Relaxed point defects in Ru4Cr3NiB8O24 (R-3)

Each is one defect in a periodic cell, named by the atoms that it adds and removes. Nearby atoms may have rearranged, and its site needn't be the most stable one. Unless it was free, the lattice is the bulk crystal's, which may come from another functional.

One O vacancy (B16Cr6Ni2O47Ru8, net moment 14 μB), relaxed in r2SCAN:
79
Lattice="4.6211 8.0039 0 4.6211 -8.0039 0 0 26.6797 -9.6305" pbc="T T T"
Ru 2.304 22.672 -9.621
Ru 6.899 22.676 -9.605
O 3.673 25.374 -8.472
O 3.709 17.321 -8.396
O 6.237 18.557 -8.408
O 3.9 20.16 -8.381
O 1.327 21.331 -8.351
B 4.585 21.354 -8.374
O 3.936 22.545 -8.412
O 1.639 24.184 -8.407
O 6.227 24.185 -8.429
B 6.941 25.348 -8.397
B 2.322 25.38 -8.448
O 6.275 26.556 -8.383
O 3.875 28.154 -8.36
O 5.972 21.359 -8.301
B 4.605 29.28 -8.27
O 8.453 22.49 -7.976
Ni 4.578 24.093 -7.317
Cr 4.754 16.144 -7.192
Cr 2.311 20.002 -7.19
Cr 6.89 19.958 -7.197
B 3.128 14.564 -6.635
O 3.087 15.818 -6.176
B 4.634 10.644 -6.015
O 5.325 11.846 -6.019
O 2.887 13.407 -6.015
O 5.606 14.728 -5.999
B 6.986 14.676 -5.996
O 7.719 15.826 -5.972
O 0.686 17.46 -6.018
O 5.328 17.529 -6.012
O 3.248 18.69 -6.03
B 4.615 18.704 -5.988
O 7.872 18.666 -6.032
O 5.314 19.887 -5.989
O 3.012 21.459 -6.004
Ru 2.342 9.322 -4.779
Ru 4.624 13.319 -4.772
Ru 2.321 17.29 -4.824
Ru 4.625 5.313 -4.706
O 5.983 7.877 -3.683
O 3.667 3.948 -3.63
O 1.382 7.97 -3.561
B 4.615 7.969 -3.584
O 3.98 9.178 -3.551
O 8.562 9.165 -3.63
O 1.614 10.8 -3.6
O 6.227 10.79 -3.59
B 2.315 11.957 -3.557
O 3.697 11.959 -3.571
B 6.921 11.979 -3.605
O 6.258 13.189 -3.575
O 3.921 14.796 -3.575
B 4.622 15.992 -3.589
O 6.26 5.159 -3.516
O 3.894 6.79 -3.533
Ni 4.609 2.651 -2.373
Cr 6.936 6.647 -2.403
Cr 2.295 6.655 -2.377
Cr 4.627 10.654 -2.389
B 4.618 -2.674 -1.208
O 5.328 -1.498 -1.219
O 2.976 0.124 -1.242
B 2.304 1.329 -1.208
B 6.923 1.326 -1.205
O 5.567 1.354 -1.173
O 7.64 2.509 -1.211
O 0.663 4.123 -1.214
O 3.217 5.347 -1.194
B 4.604 5.329 -1.17
O 7.867 5.352 -1.224
O 5.316 6.511 -1.226
O 2.974 8.122 -1.223
O 5.542 9.339 -1.236
O 2.991 2.497 -1.133
O 5.229 4.127 -1.074
Ru 4.628 0.011 -0.011
Ru 9.226 0.002 -0.007
